Relaxed structures from a DFT study of these cases:
- an O vacancy with added H near the interface of amorphous HfO2 on amorphous InGaZn4O7
- an O vacancy near the interface of amorphous HfO2 on amorphous InGaZn4O7

They can include metastable forms and reference structures, such as a clean host or a free molecule. Learned potentials proposed many of the starting structures, and made any amorphous part.

A periodic cell (Ga11HHf40In11O156Zn44, charge +1), relaxed in r2SCAN:
263
Lattice="11 0 0 0 11 0 0 0 26.5684" pbc="T T T"
O 4.399 8.58 0.119
O 10.952 7.102 0.544
O 2.962 6.439 0.635
In 1.495 2.494 0.859
O 6.765 8.941 0.926
O 9.718 9.477 0.866
Zn 0.15 10.773 1.047
Zn 7.346 7.082 1.115
O 6.172 5.529 1.319
Zn 2.871 8.339 1.442
O 1.878 9.947 1.387
Zn 5.887 1.77 1.475
O 1.281 4.46 1.47
O 5.171 10.949 1.536
In 7.984 10.48 1.597
O 10.859 1.554 2.017
Zn 4.415 5.976 1.98
Zn 3.317 0.022 2.158
Zn 10.157 7.895 2.185
O 7.797 1.419 2.288
O 2.62 1.824 2.491
Zn 5.539 9.095 2.524
O 5.367 3.23 2.594
O 8.877 4.099 2.681
Zn 6.902 4.339 2.716
Ga 9.292 2.337 2.771
O 8.413 7.231 2.786
O 4.218 7.77 2.872
Zn 1.444 5.136 3.234
O 3.428 5.385 3.607
O 7.028 9.932 3.591
Zn 0.969 1.803 3.73
O 0.09 6.473 3.662
In 3.718 3.182 3.773
O 10.251 9.138 3.909
O 3.939 10.549 4.021
In 9.018 5.682 4.128
Zn 5.738 0.175 4.411
O 9.94 1.842 4.511
O 1.693 3.488 4.454
Zn 8.198 8.681 4.485
O 7.065 4.845 4.642
Ga 3.582 7.006 4.612
O 2.165 8.326 4.563
Zn 10.129 10.906 4.715
Ga 0.385 7.916 4.784
O 1.231 0.264 5.119
O 5.01 2.02 5.054
Ga 2.7 9.995 5.195
Zn 6.36 3.318 5.509
O 8.249 7.17 5.682
O 5.011 7.332 5.726
Zn 1.009 4.641 5.934
O 10.014 4.914 5.867
Zn 9.526 3.02 6.113
Zn 6.496 6.1 6.108
O 8.866 10.335 6.08
O 2.332 6.059 6.23
O 5.943 10.777 6.404
O 0.072 7.918 6.596
Ga 1.145 1.307 6.679
O 7.739 2.356 6.73
Zn 4.646 1.28 6.796
Zn 5.263 8.907 6.834
Ga 7.642 0.44 6.899
O 5.316 4.433 6.906
O 3.213 9.434 6.92
O 0.42 2.953 6.965
In 9.438 6.531 7.319
O 2.823 1.077 7.412
Zn 3.677 5.282 7.426
Zn 10.153 9.534 7.379
Zn 1.963 7.633 7.584
O 0.057 0.261 7.757
O 7.591 5.492 7.973
O 6.221 8.303 8.443
In 6.521 3.621 8.486
Ga 2.623 10.422 8.511
O 5.188 1.96 8.565
O 7.668 0.18 8.701
O 10.702 5.578 8.707
Zn 0.602 3.856 8.764
O 3.499 6.836 8.757
O 9.383 8.378 8.789
O 2.568 4.115 8.896
O 1.434 9.046 8.944
Zn 3.282 2.336 9.226
Ga 0.19 0.94 9.478
Zn 5.759 0.409 9.554
In 6.671 6.46 9.587
Zn 4.52 8.29 9.687
O 4.148 10.224 9.654
O 1.99 0.777 9.831
In 7.698 9.288 9.829
O 10.583 2.593 9.87
O 5.402 4.827 10.108
Zn 8.302 1.275 10.353
O 7.383 3.007 10.432
In 3.365 5.473 10.399
Ga 10.243 5.944 10.419
In 10.88 8.994 10.381
O 10 10.992 10.482
O 8.403 6.134 10.825
O 6.262 8.014 10.979
O 3.896 2.162 11.124
O 6.952 10.943 11.057
O 0.465 7.116 11.15
Zn 5.595 3.081 11.543
Zn 8.388 4.282 11.532
O 3.76 7.318 11.534
In 3.271 0.076 11.565
O 8.991 8.88 11.552
O 10.402 4.564 11.661
Zn 10.531 2.618 11.862
Zn 2.095 8.115 12.028
O 1.485 9.934 11.969
O 2.392 4.762 12.111
Zn 2.548 2.762 12.434
Zn 9.302 10.632 12.359
Zn 8.227 7.366 12.486
Ga 5.16 8.032 12.573
O 4.678 9.823 12.592
O 8.969 1.537 12.713
Zn 0.682 5.629 12.817
Zn 6.367 10.79 12.892
O 0.855 1.931 13.057
O 6.141 1.738 13.175
O 5.022 4.077 13.252
O 8.141 4.194 13.458
O 6.469 6.998 13.465
O 3.482 0.934 13.575
O 1.549 7.304 13.679
Zn 3.35 5.037 13.828
O 9.498 6.696 13.842
Zn 1.036 10.968 13.755
Ga 7.803 2.383 13.892
Zn 6.431 5.085 13.955
O 10.208 9.934 13.959
Zn 10.804 8.054 14.238
O 7.126 9.535 14.226
O 2.795 3.203 14.439
O 0.243 4.68 14.466
Hf 4.673 2.338 14.628
Zn 4.036 10.303 14.595
O 4.468 8.242 14.667
Hf 0.846 2.816 15.045
O 2.105 9.858 15.034
Hf 9.384 5.139 15.138
H 7.093 2.626 15.283
Hf 2.54 7.785 15.429
Hf 8.757 9.987 15.391
O 3.04 5.836 15.543
Hf 6.485 7.769 15.482
O 9.659 3.013 15.588
O 7.285 5.615 15.648
O 0.606 0.938 15.697
O 4.966 0.767 15.933
O 4.904 3.813 16.127
O 0.595 7.79 16.116
O 8.412 8.135 16.107
O 7.89 0.555 16.27
O 1.729 3.365 16.818
O 10.189 9.814 16.756
O 5.967 9.22 16.893
Hf 1.212 10.351 16.927
O 9.697 5.814 17.024
O 5.393 6.729 16.956
Hf 3.292 4.651 17.172
O 2.885 8.83 17.217
Hf 9.007 2.065 17.261
Hf 6.025 0.167 17.524
Hf 6.501 4.939 17.469
Hf 10.166 7.808 17.523
O 7.574 3.286 17.851
O 2.105 0.714 18.031
Hf 4.504 8.095 18.144
O 10.327 3.421 18.247
O 10.391 0.908 18.283
O 2.977 6.299 18.379
Hf 1.037 2.293 18.536
O 4.889 4.431 18.564
O 0.438 9.239 18.708
O 7.712 0.605 18.772
O 7.658 5.988 18.795
O 4.862 10.053 18.848
O 8.765 8.676 18.879
O 0.131 6.595 19.1
O 5.308 1.629 19.201
O 2.374 3.836 19.194
Hf 9.523 5.061 19.174
Hf 9.434 10.568 19.546
O 5.596 7.522 19.8
Hf 4.262 3.316 20.118
Hf 1.814 5.697 20.06
Hf 7.673 7.684 20.265
Hf 7.248 1.994 20.421
O 8.618 3.611 20.384
Hf 4.451 0.048 20.504
O 0.717 2.028 20.534
Hf 1.192 8.929 20.493
O 2.483 10.433 20.566
O 2.707 7.57 20.687
O 9.043 1.118 20.822
O 10.919 4.66 20.754
O 8.977 6.395 20.95
O 10.911 10.42 21.049
O 5.959 3.493 21.115
O 3.44 1.731 21.164
O 3.556 5.007 21.21
O 8.384 9.531 21.237
O 6.248 0.507 21.405
Hf 10.076 2.748 21.547
Hf 4.699 7.379 21.664
O 4.745 9.483 21.812
Hf 1.663 0.814 21.897
O 10.982 7.989 22.023
O 6.721 7.991 22.145
O 1.391 5.902 22.316
Hf 10.206 5.892 22.479
O 7.797 2.499 22.649
O 5.76 5.892 22.609
Hf 6.608 10.011 22.731
Hf 9.914 9.88 22.839
O 1.716 3.151 22.909
O 10.87 1.159 22.951
Hf 6.547 4.087 23.016
O 1.646 9.711 22.959
Hf 2.906 4.617 23.137
O 10.284 3.925 23.2
O 3.594 7.317 23.36
Hf 1.552 7.686 23.446
O 8.271 5.472 23.461
O 8.299 10.886 23.535
O 4.614 3.48 23.63
O 2.44 0.953 23.803
O 8.848 8.272 23.76
Hf 7.121 7.082 24.094
O 5.731 0.583 24.213
Hf 0.512 2.453 24.522
O 10.956 6.723 24.46
O 6.064 8.887 24.494
Hf 7.747 1.479 24.663
O 10.799 9.677 24.724
O 2.445 5.67 24.822
Hf 4.09 1.874 24.877
Zn 9.136 4.134 24.913
O 7.195 3.552 24.987
Hf 1.866 10.409 25.021
O 9.539 2.074 25.112
O 5.615 6.081 25.227
O 2.151 8.391 25.269
Hf 3.92 7.128 25.461
O 2.397 2.916 25.572
Hf 9.86 8.102 25.64
O 10.975 4.108 25.727
O 3.682 0.02 25.794
O 8.19 7.019 25.905
O 0.828 0.876 26.039
Hf 5.562 10.157 26.086
O 7.302 0.334 26.299
Zn 5.926 4.383 26.29
O 5.137 2.58 26.398
Hf 1.098 5.633 26.408

A periodic cell (Ga11HHf40In11O156Zn44, charge +2, net moment 1 μB), relaxed in r2SCAN:
263
Lattice="11 0 0 0 11 0 0 0 26.5684" pbc="T T T"
O 4.38 8.57 0.126
O 10.948 7.093 0.526
O 2.949 6.428 0.629
O 9.719 9.47 0.845
In 1.514 2.456 0.856
O 6.759 8.94 0.923
Zn 0.171 10.749 1.035
Zn 7.342 7.083 1.113
O 6.172 5.526 1.319
Zn 2.854 8.328 1.438
Zn 5.893 1.762 1.465
O 1.271 4.428 1.457
O 1.854 9.921 1.518
O 5.163 10.945 1.544
In 7.991 10.477 1.581
O 10.873 1.536 2.007
Zn 4.413 5.976 1.964
Zn 3.32 0.003 2.193
Zn 10.174 7.895 2.166
O 7.806 1.409 2.294
O 2.635 1.815 2.499
Zn 5.54 9.101 2.528
O 5.394 3.217 2.605
O 8.901 4.091 2.66
Zn 6.927 4.333 2.693
Ga 9.309 2.327 2.753
O 8.429 7.223 2.776
O 4.228 7.766 2.862
Zn 1.451 5.122 3.215
O 3.431 5.386 3.603
O 0.109 6.473 3.644
O 7.046 9.924 3.587
Zn 0.98 1.794 3.728
In 3.729 3.183 3.763
O 10.251 9.134 3.908
O 3.984 10.528 4.044
In 9.053 5.667 4.109
Zn 5.781 0.199 4.394
O 1.706 3.485 4.45
Zn 8.207 8.633 4.427
O 9.955 1.839 4.5
O 7.101 4.834 4.623
Ga 3.613 7.016 4.583
O 2.183 8.311 4.584
Zn 10.128 10.901 4.707
Ga 0.395 7.916 4.771
O 1.254 0.257 5.121
O 5.019 2.019 5.053
Ga 2.719 9.987 5.194
Zn 6.363 3.32 5.466
O 8.277 7.156 5.668
O 5.042 7.337 5.698
Zn 1.044 4.633 5.934
O 10.051 4.911 5.856
Zn 9.552 3.021 6.093
Zn 6.526 6.1 6.068
O 8.907 10.372 6.12
O 2.357 6.044 6.287
O 5.994 10.805 6.399
O 0.086 7.906 6.586
Ga 1.165 1.297 6.678
O 7.759 2.373 6.743
Zn 5.358 8.943 6.712
Zn 4.658 1.265 6.788
Ga 7.681 0.457 6.939
O 5.356 4.463 6.886
O 3.259 9.433 6.915
O 0.434 2.938 6.963
In 9.479 6.515 7.305
O 2.841 1.085 7.431
Zn 10.178 9.523 7.372
Zn 3.705 5.252 7.459
Zn 1.986 7.62 7.563
O 0.129 0.224 7.779
O 7.658 5.449 7.955
O 6.351 8.297 8.317
In 6.594 3.583 8.405
O 5.216 1.972 8.541
Ga 2.639 10.411 8.493
Zn 0.639 3.84 8.749
O 10.707 5.545 8.734
O 7.696 0.213 8.756
O 3.53 6.846 8.835
O 9.409 8.362 8.79
O 2.604 4.108 8.898
O 1.485 9.006 8.936
Zn 3.305 2.317 9.219
Zn 4.628 8.34 9.396
Ga 0.23 0.894 9.5
In 6.71 6.423 9.518
Zn 5.788 0.466 9.589
O 4.205 10.226 9.598
In 7.714 9.294 9.807
O 2.036 0.734 9.865
O 10.69 2.567 9.902
O 5.379 4.842 10.052
In 10.909 8.924 10.348
O 7.362 3.022 10.41
In 3.327 5.461 10.437
Ga 10.251 5.891 10.448
Zn 8.3 1.289 10.469
O 10.065 10.897 10.481
O 8.397 6.124 10.832
O 6.107 7.972 10.814
O 3.978 2.113 11.104
O 6.931 10.94 11.122
O 0.478 7.074 11.17
Zn 5.551 3.285 11.374
In 3.346 0.003 11.528
Zn 8.367 4.258 11.535
O 8.937 8.838 11.556
O 10.36 4.534 11.727
Zn 10.693 2.611 11.868
O 1.564 9.832 11.948
O 3.703 6.916 12.025
O 2.261 4.626 12.076
Zn 2.112 8.003 12.108
Zn 9.284 10.59 12.327
Zn 2.636 2.676 12.449
Ga 5.166 7.962 12.438
O 9.058 1.559 12.511
Zn 8.232 7.316 12.506
O 4.678 9.717 12.556
Zn 0.629 5.598 12.909
Zn 6.304 10.788 12.96
O 0.907 1.799 13.165
O 5.021 4.01 13.156
O 8.035 4.207 13.442
O 6.429 7.031 13.449
O 3.693 0.91 13.524
Zn 1.009 10.831 13.596
O 6.443 1.65 13.654
Zn 3.36 5.107 13.691
O 9.502 6.644 13.843
O 1.416 7.322 13.773
Ga 8.116 2.383 13.91
Zn 6.339 5.092 13.955
O 10.152 9.99 14.001
Zn 10.698 8.077 14.324
O 7.084 9.53 14.265
O 2.84 3.187 14.397
O 0.179 4.584 14.568
Hf 4.738 2.342 14.661
Zn 3.981 10.357 14.721
O 4.388 8.4 14.868
Hf 0.95 2.826 15.07
Hf 9.281 5.123 15.143
O 1.978 10.05 15.104
O 9.258 2.903 15.334
Hf 8.684 10.04 15.429
O 3.042 5.89 15.466
Hf 2.498 7.831 15.478
Hf 6.437 7.832 15.478
H 6.668 3.038 15.623
O 7.245 5.697 15.606
O 4.975 3.922 16.025
O 4.861 0.841 16.057
O 8.4 8.16 16.092
O 7.795 0.664 16.195
O 0.271 1.283 16.177
O 0.529 8.011 16.176
O 1.916 3.385 16.781
O 6.012 9.273 16.934
O 10.026 9.963 16.899
O 9.659 5.859 16.966
O 5.37 6.758 16.966
Hf 1.102 10.372 17.013
Hf 3.356 4.755 17.154
Hf 9.107 1.974 17.262
O 2.834 8.872 17.255
Hf 6.551 5.001 17.461
Hf 6.02 0.237 17.562
Hf 10.084 7.835 17.561
O 7.76 3.434 17.674
O 2.142 0.683 18.033
O 10.418 3.467 17.997
Hf 4.504 8.158 18.138
O 2.955 6.34 18.348
Hf 1.083 2.295 18.436
O 10.411 0.965 18.524
O 4.933 4.41 18.51
O 7.78 0.717 18.723
O 0.392 9.236 18.748
O 7.684 6.029 18.78
O 8.712 8.682 18.902
O 4.871 10.087 18.864
O 0.084 6.567 19.039
Hf 9.526 5.006 19.082
O 5.354 1.641 19.219
O 2.391 3.863 19.163
Hf 9.419 10.563 19.591
O 5.574 7.525 19.79
Hf 1.778 5.688 20.04
Hf 4.267 3.342 20.1
O 8.68 3.506 20.252
Hf 7.656 7.661 20.288
Hf 4.452 0.054 20.526
Hf 7.245 1.985 20.501
O 0.771 2.064 20.494
Hf 1.197 8.949 20.531
O 2.487 10.456 20.558
O 10.918 4.643 20.675
O 2.679 7.56 20.679
O 9.011 1.064 20.934
O 8.948 6.339 20.939
O 3.465 1.76 21.148
O 5.974 3.541 21.092
O 10.911 10.436 21.067
O 3.54 5.013 21.19
O 8.378 9.502 21.261
O 6.245 0.471 21.423
Hf 10.127 2.716 21.495
Hf 4.668 7.375 21.657
O 4.721 9.475 21.823
Hf 1.675 0.848 21.868
O 10.956 7.983 22.009
O 6.695 7.978 22.152
O 1.357 5.883 22.29
Hf 10.183 5.872 22.454
O 7.72 2.502 22.643
O 5.724 5.893 22.606
Hf 9.879 9.896 22.831
Hf 6.588 9.984 22.76
O 10.889 1.165 22.939
O 1.702 3.147 22.909
O 1.663 9.677 22.917
Hf 6.503 4.099 23.033
O 10.252 3.908 23.138
Hf 2.889 4.623 23.123
O 3.56 7.282 23.347
Hf 1.519 7.667 23.44
O 8.247 5.469 23.464
O 8.271 10.891 23.548
O 4.585 3.474 23.627
O 2.489 0.932 23.755
O 8.802 8.294 23.772
Hf 7.1 7.075 24.107
O 5.705 0.569 24.226
O 10.918 6.715 24.435
Hf 0.485 2.457 24.52
O 6.019 8.868 24.507
Hf 7.715 1.484 24.667
O 10.803 9.658 24.688
O 2.414 5.664 24.814
Hf 4.075 1.863 24.878
Zn 9.11 4.141 24.886
O 7.173 3.552 24.992
Hf 1.861 10.403 24.952
O 9.517 2.074 25.089
O 5.591 6.067 25.225
O 2.143 8.395 25.254
Hf 3.899 7.126 25.453
O 2.369 2.901 25.562
Hf 9.845 8.097 25.624
O 10.941 4.119 25.688
O 3.647 0.014 25.808
O 8.179 7.007 25.904
O 0.824 0.849 26.009
Hf 5.533 10.154 26.099
O 7.274 0.346 26.307
Zn 5.908 4.378 26.297
O 5.115 2.579 26.404
Hf 1.081 5.61 26.407

A periodic cell (Ga11HHf40In11O156Zn44, charge +2, net moment 1 μB), relaxed in r2SCAN:
263
Lattice="11 0 0 0 11 0 0 0 26.5684" pbc="T T T"
O 4.401 8.594 0.107
O 10.951 7.106 0.54
O 2.966 6.448 0.631
In 1.503 2.493 0.865
O 6.774 8.962 0.914
O 9.723 9.485 0.867
Zn 7.342 7.101 1.116
Zn 0.16 10.778 1.053
O 6.178 5.539 1.308
Zn 2.872 8.354 1.419
O 1.882 9.959 1.421
Zn 5.885 1.791 1.465
O 1.291 4.462 1.477
O 5.173 10.969 1.526
In 7.994 10.503 1.583
O 10.867 1.56 2.021
Zn 4.418 5.977 1.962
Zn 3.327 0.034 2.173
Zn 10.171 7.906 2.182
O 7.797 1.437 2.288
O 2.629 1.834 2.502
Zn 5.549 9.132 2.511
O 5.375 3.25 2.594
O 8.896 4.11 2.668
Zn 6.922 4.351 2.695
Ga 9.301 2.347 2.764
O 8.423 7.239 2.783
O 4.242 7.789 2.841
Zn 1.455 5.153 3.237
O 3.437 5.417 3.616
O 7.052 9.945 3.584
Zn 0.976 1.818 3.736
O 0.104 6.494 3.655
In 3.724 3.202 3.77
O 10.258 9.153 3.918
O 3.983 10.54 4.023
In 9.044 5.684 4.12
Zn 5.779 0.208 4.399
Zn 8.204 8.653 4.437
O 9.949 1.854 4.508
O 1.706 3.509 4.458
O 7.089 4.85 4.625
Ga 3.641 7.062 4.556
O 2.19 8.328 4.583
Zn 10.125 10.918 4.722
Ga 0.4 7.933 4.782
O 1.264 0.277 5.118
O 5.018 2.033 5.051
Ga 2.729 10.008 5.193
Zn 6.361 3.335 5.475
O 8.266 7.173 5.675
O 5.044 7.364 5.7
O 10.037 4.924 5.864
Zn 1.03 4.649 5.951
Zn 9.547 3.032 6.103
Zn 6.518 6.115 6.079
O 8.899 10.387 6.129
O 2.329 6.052 6.33
O 5.993 10.815 6.397
O 0.077 7.922 6.59
Ga 1.172 1.31 6.679
Zn 5.351 8.957 6.745
Zn 4.665 1.276 6.792
O 7.756 2.387 6.752
O 5.354 4.481 6.89
O 3.275 9.466 6.913
Ga 7.671 0.47 6.955
O 0.431 2.947 6.96
In 9.469 6.535 7.315
O 2.846 1.108 7.441
Zn 10.17 9.534 7.38
Zn 3.698 5.259 7.461
Zn 1.97 7.615 7.584
O 0.136 0.227 7.767
O 7.647 5.476 7.976
In 6.6 3.604 8.411
O 6.344 8.312 8.352
O 5.234 1.986 8.534
Ga 2.647 10.425 8.496
Zn 0.631 3.848 8.748
O 10.706 5.558 8.729
O 7.68 0.22 8.771
O 9.409 8.37 8.796
O 2.599 4.108 8.906
O 3.535 6.862 8.856
O 1.492 9.02 8.928
Zn 3.316 2.322 9.217
Zn 4.626 8.354 9.444
Ga 0.226 0.897 9.488
Zn 5.769 0.505 9.647
In 6.709 6.44 9.558
O 4.197 10.24 9.624
In 7.709 9.307 9.824
O 2.026 0.743 9.873
O 10.638 2.563 9.855
O 5.38 4.846 10.058
Zn 8.327 1.298 10.446
O 7.382 3.03 10.419
In 3.327 5.472 10.435
Ga 10.257 5.915 10.443
In 10.929 8.934 10.355
O 10.056 10.897 10.462
O 8.405 6.125 10.854
O 6.076 7.979 10.861
O 4.046 2.068 11.072
O 0.494 7.083 11.156
O 6.943 10.97 11.152
Zn 5.573 3.289 11.36
Zn 8.396 4.259 11.549
In 3.303 10.982 11.55
O 8.934 8.829 11.55
O 10.384 4.537 11.696
Zn 10.732 2.618 11.818
O 1.542 9.802 11.974
O 2.288 4.592 12.059
O 3.71 6.878 12.094
Zn 2.095 7.975 12.153
Zn 9.316 10.578 12.316
Zn 2.715 2.665 12.407
O 9.108 1.547 12.519
Zn 8.261 7.316 12.535
Ga 5.166 7.947 12.526
O 4.678 9.72 12.597
Zn 0.636 5.504 12.931
O 0.998 1.803 13.011
Zn 6.332 10.784 12.983
O 5.063 3.961 13.16
O 3.696 0.917 13.516
O 8.084 4.172 13.468
O 6.479 6.984 13.457
Zn 3.429 5.134 13.622
Zn 0.98 10.861 13.703
O 6.496 1.629 13.803
O 1.412 7.182 13.779
Ga 8.17 2.353 13.899
Zn 6.378 5.06 13.933
O 9.491 6.615 13.907
O 10.134 9.915 13.971
Zn 10.734 8.037 14.326
O 7.064 9.483 14.281
O 2.897 3.199 14.405
O 0.074 4.401 14.511
Zn 4.024 10.267 14.633
Hf 4.75 2.284 14.694
O 4.446 8.254 14.799
Hf 1.059 2.731 14.988
O 2.089 9.829 14.986
Hf 9.283 5.094 15.201
O 3.081 5.791 15.442
Hf 8.675 9.997 15.421
O 9.09 2.81 15.476
Hf 2.531 7.743 15.465
Hf 6.43 7.759 15.512
O 7.224 5.633 15.632
O 0.588 0.935 15.671
O 4.815 0.738 16.045
O 5.031 3.8 16.086
O 8.386 8.142 16.131
O 0.59 7.923 16.175
O 7.742 0.553 16.273
O 1.799 3.322 16.796
O 10.123 9.88 16.777
Hf 1.177 10.313 16.898
O 9.769 5.89 16.99
O 5.363 6.668 17.008
O 5.934 9.172 16.962
H 8.431 4.256 17.13
Hf 3.319 4.655 17.119
O 2.854 8.835 17.226
Hf 8.826 1.986 17.374
Hf 6.484 4.91 17.484
Hf 10.123 7.865 17.549
Hf 5.937 0.13 17.58
O 2.011 0.699 18.021
O 7.27 3.039 18.085
O 10.265 3.438 18.068
Hf 4.455 8.059 18.181
O 10.302 0.941 18.317
O 2.926 6.279 18.286
Hf 0.969 2.291 18.504
O 4.843 4.399 18.538
O 0.372 9.281 18.732
O 7.68 0.546 18.772
O 7.676 5.95 18.78
O 8.72 8.675 18.891
O 4.798 10.007 18.901
O 0.124 6.633 19.109
O 5.232 1.583 19.209
O 2.327 3.831 19.181
Hf 9.555 5.082 19.159
Hf 9.42 10.55 19.582
O 5.598 7.486 19.806
Hf 1.799 5.686 20.044
Hf 4.207 3.302 20.112
O 8.648 3.598 20.31
Hf 7.657 7.677 20.285
Hf 7.217 2.018 20.377
Hf 4.422 0.046 20.538
O 0.67 2.03 20.511
Hf 1.18 8.922 20.493
O 2.733 7.581 20.593
O 2.453 10.438 20.569
O 10.928 4.656 20.718
O 8.998 1.114 20.82
O 8.972 6.383 20.939
O 5.929 3.495 21.087
O 10.902 10.426 21.069
O 3.405 1.735 21.181
O 3.53 5.004 21.185
O 8.378 9.523 21.249
O 6.239 0.516 21.395
Hf 10.032 2.741 21.556
Hf 4.688 7.398 21.666
O 4.729 9.486 21.841
Hf 1.626 0.823 21.885
O 10.97 8 22.024
O 6.71 8 22.148
O 1.383 5.931 22.291
Hf 10.2 5.901 22.476
O 7.82 2.549 22.609
O 5.74 5.9 22.597
Hf 6.606 10.029 22.729
O 1.703 3.183 22.916
Hf 9.905 9.889 22.855
O 10.848 1.176 22.951
Hf 6.529 4.099 22.992
O 1.642 9.713 22.96
Hf 2.898 4.644 23.128
O 10.277 3.947 23.185
O 3.564 7.31 23.345
O 8.258 5.493 23.447
Hf 1.526 7.696 23.466
O 8.293 10.911 23.529
O 4.6 3.493 23.616
O 2.413 0.975 23.795
O 8.831 8.295 23.772
Hf 7.112 7.093 24.1
O 5.728 0.603 24.203
Hf 0.51 2.468 24.523
O 10.931 6.729 24.452
O 6.057 8.902 24.49
Hf 7.738 1.499 24.66
O 10.798 9.677 24.727
O 2.422 5.687 24.818
Hf 4.078 1.891 24.867
Zn 9.126 4.152 24.899
O 7.18 3.567 24.96
Hf 1.862 10.424 25.012
O 9.53 2.096 25.103
O 5.602 6.094 25.219
O 2.146 8.406 25.277
Hf 3.909 7.141 25.453
O 2.391 2.928 25.578
Hf 9.849 8.108 25.647
O 10.965 4.12 25.723
O 3.677 0.034 25.78
O 8.182 7.018 25.905
O 0.823 0.882 26.039
Hf 5.559 10.174 26.077
O 7.301 0.358 26.291
Zn 5.921 4.396 26.274
O 5.131 2.595 26.387
Hf 1.094 5.629 26.417
